Relaxed point defects in SrCu2O2 (C2/m)

Each is one defect in a periodic cell, named by the atoms that it adds and removes. Nearby atoms may have rearranged, and its site needn't be the most stable one. Unless it was free, the lattice is the bulk crystal's, which may come from another functional.

One Cu vacancy (Cu31O32Sr16, net moment 1 μB), relaxed in r2SCAN:
79
Lattice="-2.327 8.3069 7.291 2.327 8.3069 -7.291 -16.799 0 18.307" pbc="T T T"
O 1.303 9.801 -4.322
Sr -0.679 8.646 -3.233
Cu -0.684 11.398 -1.375
Cu -0.715 5.601 -0.682
O 0.086 9.85 -0.727
Cu -0.772 14.001 -0.65
Sr -1.851 8.689 0.438
O -0.174 6.919 0.483
Cu -4.862 7.154 1.31
O -3.925 8.621 1.818
O -2.76 12.816 1.819
O -2.802 4.491 1.868
Cu -1.824 11.337 2.312
Cu -1.872 3.022 2.373
Cu -1.904 14 2.93
Cu -1.891 5.646 2.963
O -1.089 9.779 2.971
Sr -4.879 4.498 3.224
Sr -4.736 12.723 3.324
Sr -3.014 8.54 4.102
O -6.853 5.6 4.332
Cu -5.935 9.802 4.386
Cu -6.091 7.143 5.012
O -5.056 0.364 5.468
O -3.953 4.577 5.462
O -5.132 8.596 5.496
O -3.874 12.656 5.579
Cu -2.905 11.154 5.943
Cu -8.48 9.38 6.033
O -2.213 9.514 6.278
Cu -8.682 6.539 6.512
O -7.746 10.962 6.68
Sr -5.995 4.421 6.867
Sr -5.972 12.757 6.897
Sr -4.078 8.691 7.672
O -7.962 13.912 7.939
Cu -7.121 1.492 8.018
O -7.872 5.614 7.982
Cu -7.06 9.836 7.997
Cu -7.135 7.184 8.536
O -6.196 8.641 9.072
O -10.528 7.906 9.176
Cu -9.648 9.412 9.677
O -8.863 2.654 10.341
Cu -9.693 6.732 10.307
O -8.924 10.984 10.342
Cu -9.78 15.048 10.267
Sr -12.668 7.914 10.501
Sr -10.801 3.801 11.495
Sr -10.919 12.107 11.461
O -9.033 5.6 11.642
Cu -8.25 9.854 11.665
Cu -8.287 7.168 12.294
Cu -13.823 5.242 12.364
O -12.889 3.756 12.832
O -11.765 7.941 12.775
O -11.777 16.251 12.806
O -12.16 13.331 13.202
Cu -10.855 9.409 13.307
Cu -10.92 6.745 13.888
O -10.102 10.945 13.986
Sr -13.818 7.943 14.176
Sr -12.041 3.802 15.103
O -15.762 6.836 15.294
Cu -14.847 10.909 15.336
Sr -11.905 12.138 15.261
Cu -14.985 2.6 15.394
Cu -15.026 5.277 15.994
Cu -14.946 13.522 15.988
O -12.905 7.943 16.424
O -14.11 3.789 16.502
O -14.038 12.041 16.528
Cu -11.948 9.4 16.943
Sr -14.971 8.072 17.79
Cu -16.083 10.95 18.952
O -16.921 15.105 19.016
Cu -15.884 5.711 19.622
Sr -16.126 8.069 21.554
O -18 6.769 22.583
